Relaxed surfaces of Rh5Ge3 (Pbam)

Miller indices refer to the conventional cell with roughly a = 5.4 Å, b = 10.3 Å, c = 4.0 Å. A slab's termination, or an adsorbate's site, needn't be the most stable one. Unless it was free, the lattice is the bulk crystal's, which may come from another functional.

A (100) slab with C added as an adsorbate (1 C, 24 Ge and 40 Rh atoms), relaxed in r2SCAN with the first 42 atoms held:
65
Lattice="7.886 0 0 0 10.4967 0 0 0 24.3611" pbc="T T F"
Rh 0 2.482 6.066
Rh 3.943 2.482 6.066
Rh 1.972 9.201 6.297
Rh 5.915 9.201 6.297
Ge 1.972 6.755 6.489
Ge 5.915 6.755 6.489
Ge 0 0.079 6.691
Ge 3.943 0.079 6.691
Ge 1.972 3.643 6.782
Ge 5.915 3.643 6.782
Rh 0 5.254 7.166
Rh 3.943 5.254 7.166
Rh 1.972 1.216 7.649
Rh 5.915 1.216 7.649
Rh 0 7.97 7.765
Rh 3.943 7.97 7.765
Rh 0 2.917 8.702
Rh 3.943 2.917 8.702
Ge 1.972 8.999 8.827
Ge 5.915 8.999 8.827
Rh 1.972 6.432 8.919
Rh 5.915 6.432 8.919
Rh 0 10.493 9.38
Rh 3.943 10.493 9.38
Ge 0 5.163 9.664
Ge 3.943 5.163 9.664
Ge 1.972 1.734 9.995
Ge 5.915 1.734 9.995
Rh 0 7.498 10.497
Rh 3.943 7.498 10.497
Rh 1.972 4.141 10.648
Rh 5.915 4.141 10.648
Rh 1.972 9.39 11.213
Rh 5.915 9.39 11.213
Rh 0 2.249 11.365
Rh 3.943 2.249 11.365
Ge 1.972 6.983 11.866
Ge 5.915 6.983 11.866
Ge 0 10.412 12.197
Ge 3.943 10.412 12.197
Rh 0 5.245 12.481
Rh 3.943 5.245 12.481
Rh 1.972 1.159 12.981
Rh 5.915 1.182 12.957
Ge 1.972 3.749 13.037
Ge 5.915 3.72 13.02
Rh 0.047 8.184 13.126
Rh 3.896 8.184 13.126
Rh 0.006 2.743 14.094
Rh 3.937 2.743 14.094
Rh 1.972 6.384 14.194
Rh 5.915 6.605 14.3
Ge 1.972 9.089 14.551
Rh 4.007 0.021 14.723
Rh 7.822 0.021 14.723
Ge 3.965 5.312 15.13
Ge 7.864 5.312 15.13
Ge 5.915 8.907 15.187
Ge 1.972 1.504 15.418
Ge 5.915 1.56 15.393
Rh 1.972 3.933 15.6
Rh 5.915 3.986 15.56
Rh 0.281 7.755 15.836
Rh 3.662 7.755 15.836
C 1.972 7.845 16.53

A (100) slab with C added as an adsorbate (1 C, 24 Ge and 40 Rh atoms), relaxed in r2SCAN with the first 42 atoms held:
65
Lattice="7.886 0 0 0 10.4967 0 0 0 24.3611" pbc="T T F"
Rh 0 2.482 6.066
Rh 3.943 2.482 6.066
Rh 1.972 9.201 6.297
Rh 5.915 9.201 6.297
Ge 1.972 6.755 6.489
Ge 5.915 6.755 6.489
Ge 0 0.079 6.691
Ge 3.943 0.079 6.691
Ge 1.972 3.643 6.782
Ge 5.915 3.643 6.782
Rh 0 5.254 7.166
Rh 3.943 5.254 7.166
Rh 1.972 1.216 7.649
Rh 5.915 1.216 7.649
Rh 0 7.97 7.765
Rh 3.943 7.97 7.765
Rh 0 2.917 8.702
Rh 3.943 2.917 8.702
Ge 1.972 8.999 8.827
Ge 5.915 8.999 8.827
Rh 1.972 6.432 8.919
Rh 5.915 6.432 8.919
Rh 0 10.493 9.38
Rh 3.943 10.493 9.38
Ge 0 5.163 9.664
Ge 3.943 5.163 9.664
Ge 1.972 1.734 9.995
Ge 5.915 1.734 9.995
Rh 0 7.498 10.497
Rh 3.943 7.498 10.497
Rh 1.972 4.141 10.648
Rh 5.915 4.141 10.648
Rh 1.972 9.39 11.213
Rh 5.915 9.39 11.213
Rh 0 2.249 11.365
Rh 3.943 2.249 11.365
Ge 1.972 6.983 11.866
Ge 5.915 6.983 11.866
Ge 0 10.412 12.197
Ge 3.943 10.412 12.197
Rh 0 5.245 12.481
Rh 3.943 5.245 12.481
Rh 1.972 1.127 12.964
Rh 5.915 1.219 12.993
Ge 5.915 3.68 13.04
Ge 1.972 3.767 12.972
Rh 0.028 8.198 13.149
Rh 3.915 8.198 13.149
Rh 1.972 6.339 14.102
Rh 0.168 2.799 14.218
Rh 3.775 2.799 14.218
Rh 5.915 6.521 14.285
Ge 1.972 9.055 14.614
Rh 4.037 0.003 14.741
Rh 7.792 0.003 14.741
Ge 0.008 5.232 15.146
Ge 3.935 5.232 15.146
Ge 5.915 8.803 15.098
Ge 1.972 1.385 15.376
Ge 5.915 1.556 15.405
Rh 5.915 3.945 15.532
Rh 0.333 7.695 15.845
Rh 3.61 7.695 15.845
Rh 1.972 5.488 16.655
C 1.972 7.325 16.765

A (100) slab (24 Ge and 40 Rh atoms), relaxed in r2SCAN with the first 42 atoms held:
64
Lattice="7.886 0 0 0 10.4967 0 0 0 24.3611" pbc="T T F"
Rh 0 2.482 6.066
Rh 3.943 2.482 6.066
Rh 1.972 9.201 6.297
Rh 5.915 9.201 6.297
Ge 1.972 6.755 6.489
Ge 5.915 6.755 6.489
Ge 0 0.079 6.691
Ge 3.943 0.079 6.691
Ge 1.972 3.643 6.782
Ge 5.915 3.643 6.782
Rh 0 5.254 7.166
Rh 3.943 5.254 7.166
Rh 1.972 1.216 7.649
Rh 5.915 1.216 7.649
Rh 0 7.97 7.765
Rh 3.943 7.97 7.765
Rh 0 2.917 8.702
Rh 3.943 2.917 8.702
Ge 1.972 8.999 8.827
Ge 5.915 8.999 8.827
Rh 1.972 6.432 8.919
Rh 5.915 6.432 8.919
Rh 0 10.493 9.38
Rh 3.943 10.493 9.38
Ge 0 5.163 9.664
Ge 3.943 5.163 9.664
Ge 1.972 1.734 9.995
Ge 5.915 1.734 9.995
Rh 0 7.498 10.497
Rh 3.943 7.498 10.497
Rh 1.972 4.141 10.648
Rh 5.915 4.141 10.648
Rh 1.972 9.39 11.213
Rh 5.915 9.39 11.213
Rh 0 2.249 11.365
Rh 3.943 2.249 11.365
Ge 1.972 6.983 11.866
Ge 5.915 6.983 11.866
Ge 0 10.412 12.197
Ge 3.943 10.412 12.197
Rh 0 5.245 12.481
Rh 3.943 5.245 12.481
Rh 1.972 1.186 12.944
Rh 5.915 1.185 12.941
Ge 1.972 3.75 13.035
Ge 5.915 3.753 13.036
Rh 0.002 8.167 13.159
Rh 3.941 8.167 13.159
Rh 3.945 2.724 14.098
Rh 7.884 2.724 14.098
Rh 1.972 6.464 14.211
Rh 5.915 6.468 14.21
Rh 3.947 0.009 14.692
Rh 7.883 0.009 14.692
Ge 1.972 8.892 15.07
Ge 5.915 8.892 15.081
Ge 0 5.33 15.171
Ge 3.943 5.33 15.171
Ge 1.972 1.509 15.372
Ge 5.915 1.511 15.373
Rh 1.972 3.955 15.563
Rh 5.915 3.957 15.566
Rh 0.001 7.733 15.793
Rh 3.942 7.733 15.793
